Relaxed point defects in Sr3Al2Ge3O12 (Ia-3d)

Each is one defect in a periodic cell, named by the atoms that it adds and removes. Nearby atoms may have rearranged, and its site needn't be the most stable one. Unless it was free, the lattice is the bulk crystal's, which may come from another functional.

One interstitial Mg atom (Al8Ge12MgO48Sr12, charge +2), loosely relaxed in r2SCAN:
81
Lattice="6.2076 6.2076 -6.2076 6.2076 6.2076 6.2076 6.2076 -6.2076 -6.2076" pbc="T T T"
O 12.2 0.769 -10.773
Mg 10.851 1.482 -9.784
O 11.047 3.329 -8.958
O 13.728 2.571 -8.872
Ge 10.506 -0.903 -8.48
O 9.807 0.72 -8.423
Ge 12.437 3.058 -7.77
O 9.926 -2.321 -7.45
O 8.76 3.6 -7.537
O 6.844 -4.321 -6.789
O 7.963 -0.449 -6.676
O 11.89 1.751 -6.697
O 12.932 4.398 -6.718
Al 6.268 -6.119 -6.199
Sr 9.258 1.606 -6.165
Ge 9.341 4.7 -6.228
Sr 15.546 4.653 -6.236
Al 12.395 6.19 -6.221
Ge 9.265 -1.422 -5.984
O 6.727 1.832 -5.737
O 8.08 5.81 -5.708
O 14.202 6.639 -5.66
O 10.628 -0.369 -5.599
O 14.906 2.591 -5.021
O 8.818 -2.681 -4.868
O 9.874 3.59 -4.944
Sr 6.43 -2.962 -4.778
Sr 12.362 3.119 -4.71
Ge 6.201 3.146 -4.638
O 6.672 -0.53 -4.383
O 12.868 0.613 -4.396
O 11.917 5.65 -4.439
O 15.912 4.73 -3.728
O 9.757 7.52 -3.675
O 8.866 1.316 -3.65
O 7.529 3.65 -3.562
O 4.908 2.588 -3.497
O 13.699 8.808 -3.496
Sr 7.717 6.197 -3.175
Sr 13.909 6.211 -3.163
Ge 7.783 0.015 -3.088
Sr 10.875 0.044 -3.061
Sr 4.691 0.071 -3.139
Al 9.331 3.141 -3.136
Ge 10.838 6.218 -3.121
Al 9.339 9.287 -3.067
O 11.105 2.579 -2.698
O 13.723 3.67 -2.737
O 8.878 -1.291 -2.56
O 2.685 1.354 -2.56
O 9.758 4.916 -2.561
O 6.679 0.55 -1.794
O 11.956 6.786 -1.834
O 5.932 5.463 -1.708
Ge 12.409 3.156 -1.63
Sr 6.389 2.993 -1.51
Sr 12.374 9.346 -1.506
O 8.802 2.659 -1.287
O 9.882 8.854 -1.314
O 4.424 -0.443 -0.645
O 8.032 6.605 -0.584
O 10.619 0.484 -0.547
O 11.842 4.438 -0.51
Ge 9.316 7.715 -0.077
Ge 9.284 1.52 -0.025
Sr 3.15 1.6 -0.048
Sr 9.356 4.649 -0.031
Al 12.383 6.258 -0.019
Al 6.289 6.193 0.058
O 5.652 1.809 0.476
O 6.796 4.388 0.528
O 10.617 6.666 0.547
O 11.882 10.663 0.483
O 9.768 2.558 1.409
Ge 6.172 3.11 1.585
O 8.86 5.065 2.503
O 4.9 3.684 2.679
Al 9.204 9.188 2.877
Al 9.08 3.426 3.097
Ge 7.732 6.313 3.123
O 6.688 5.685 4.408

One interstitial Mg atom (Al8Ge12MgO48Sr12), loosely relaxed in r2SCAN:
81
Lattice="6.2076 6.2076 -6.2076 6.2076 6.2076 6.2076 6.2076 -6.2076 -6.2076" pbc="T T T"
O 11.889 0.551 -10.521
O 13.75 2.552 -8.882
O 11.219 3.546 -8.861
Mg 11.231 1.327 -8.707
O 9.413 1.545 -8.58
O 11.931 -0.393 -8.015
Ge 12.583 3.276 -7.734
O 8.697 3.738 -7.481
O 11.898 1.889 -6.789
O 7.998 -0.446 -6.733
O 6.766 -4.381 -6.646
O 13.054 4.495 -6.583
Ge 9.342 -1.507 -6.247
Al 6.206 0.037 -6.207
Sr 9.199 1.629 -6.171
Ge 9.322 4.724 -6.162
Sr 15.537 4.671 -6.229
O 10.607 -0.376 -5.673
O 6.719 1.858 -5.712
O 8.013 5.826 -5.61
O 14.237 6.706 -5.643
O 14.921 2.6 -4.954
O 8.797 -2.624 -4.94
O 9.929 3.598 -4.912
Sr 6.279 -3.017 -4.71
Sr 12.408 3.109 -4.66
Ge 6.191 3.179 -4.585
O 6.651 -0.535 -4.396
O 12.85 0.56 -4.435
O 12.012 5.687 -4.396
O 15.847 4.779 -3.747
O 9.813 7.518 -3.671
O 8.894 1.279 -3.644
O 4.867 2.368 -3.578
O 7.654 3.573 -3.559
Ge 5.185 5.117 -3.521
Sr 4.639 -0.044 -3.093
Ge 7.763 0.021 -3.108
Sr 10.854 -0.007 -3.106
Al 9.374 3.092 -3.087
Sr 7.855 6.189 -3.097
Ge 10.924 6.228 -3.095
Sr 14.067 6.211 -3.086
O 11.134 2.528 -2.661
O 13.708 3.617 -2.656
O 8.823 -1.31 -2.547
O 2.636 1.28 -2.549
O 9.836 4.92 -2.54
O 6.662 0.545 -1.802
O 12.005 6.788 -1.796
Sr 6.275 3.042 -1.589
Ge 12.412 3.109 -1.557
Sr 12.41 9.293 -1.56
O 8.806 2.651 -1.275
O 3.697 3.592 -1.331
O 9.86 8.855 -1.316
O 8.014 6.646 -0.578
O 4.44 -0.427 -0.536
O 10.63 0.484 -0.539
O 11.856 4.417 -0.474
Al 12.43 0.036 -0.038
Al 6.231 0.068 0.045
Sr 3.116 1.588 -0.036
Sr 9.312 4.655 0
Al 6.216 6.197 -0.009
Ge 9.322 7.738 -0.026
Ge 9.349 1.576 0.054
O 11.862 10.642 0.326
O 5.626 1.834 0.426
O 6.726 4.415 0.395
O 10.609 6.635 0.528
O 9.885 2.685 1.353
Ge 6.139 3.154 1.511
O 8.83 4.923 2.519
O 7.413 2.616 2.59
O 4.878 3.71 2.642
Al 3.135 3.114 3.076
Al 9.124 3.155 3.122
Ge 7.736 6.22 3.081
Al 9.271 9.231 3.056
O 6.648 5.697 4.381

One interstitial Mg atom (Al8Ge12MgO48Sr12, charge +1, atomic moments summing to 0.8 μB), loosely relaxed in r2SCAN:
81
Lattice="6.2076 6.2076 -6.2076 6.2076 6.2076 6.2076 6.2076 -6.2076 -6.2076" pbc="T T T"
O 11.913 0.552 -10.54
Ge 11.355 -1.041 -9.788
O 13.756 2.552 -8.886
O 11.224 3.542 -8.857
Mg 11.248 1.344 -8.719
O 9.43 1.531 -8.6
O 11.932 -0.438 -8.078
Ge 12.59 3.272 -7.736
O 8.683 3.721 -7.474
O 8.007 -0.467 -6.751
O 11.913 1.858 -6.806
O 6.77 -4.361 -6.648
O 13.046 4.487 -6.58
Ge 9.35 -1.519 -6.26
Al 6.241 -6.124 -6.24
Sr 9.243 1.606 -6.201
Ge 9.31 4.72 -6.165
Sr 15.503 4.671 -6.24
O 6.777 1.794 -5.794
O 10.628 -0.393 -5.701
O 8.003 5.829 -5.615
O 14.233 6.709 -5.649
O 8.808 -2.619 -4.942
O 14.933 2.602 -4.939
O 9.886 3.589 -4.902
Sr 6.292 -2.983 -4.71
Sr 12.392 3.102 -4.662
Ge 6.273 3.012 -4.631
O 6.646 -0.52 -4.403
O 12.85 0.556 -4.416
O 12.002 5.673 -4.401
O 15.851 4.78 -3.757
O 8.855 1.309 -3.653
O 9.824 7.529 -3.67
O 4.927 2.467 -3.57
O 7.577 3.619 -3.561
O 13.607 8.825 -3.588
Sr 4.637 -0.043 -3.088
Ge 7.754 0.023 -3.107
Sr 10.837 0.014 -3.113
Al 15.443 3.032 -3.133
Al 9.365 3.106 -3.084
Sr 7.877 6.222 -3.09
Ge 10.921 6.224 -3.102
Sr 14.053 6.222 -3.096
O 11.125 2.529 -2.66
O 13.699 3.626 -2.668
O 8.819 -1.301 -2.549
O 2.641 1.28 -2.549
O 9.821 4.919 -2.546
O 6.651 0.546 -1.801
O 11.997 6.789 -1.805
Ge 12.405 3.116 -1.566
Sr 6.276 3.041 -1.55
Sr 12.387 9.332 -1.548
O 3.691 3.577 -1.351
O 8.806 2.653 -1.28
O 9.863 8.867 -1.307
O 8.016 6.646 -0.572
O 4.432 -0.439 -0.535
O 10.637 0.462 -0.518
O 11.848 4.42 -0.485
Al 6.223 0.065 0.049
Sr 3.128 1.586 -0.026
Sr 9.321 4.659 0.009
Al 6.233 6.188 0.004
Al 12.419 6.207 -0.035
Ge 9.324 7.743 -0.021
Ge 9.35 1.575 0.051
O 5.624 1.833 0.444
O 6.738 4.414 0.408
O 10.623 6.658 0.542
O 11.856 10.618 0.548
O 9.886 2.68 1.351
Ge 6.137 3.156 1.525
O 8.825 4.92 2.537
O 4.88 3.729 2.651
Al 3.142 3.121 3.07
Al 9.115 3.148 3.126
Ge 7.73 6.214 3.1
O 6.631 5.693 4.409
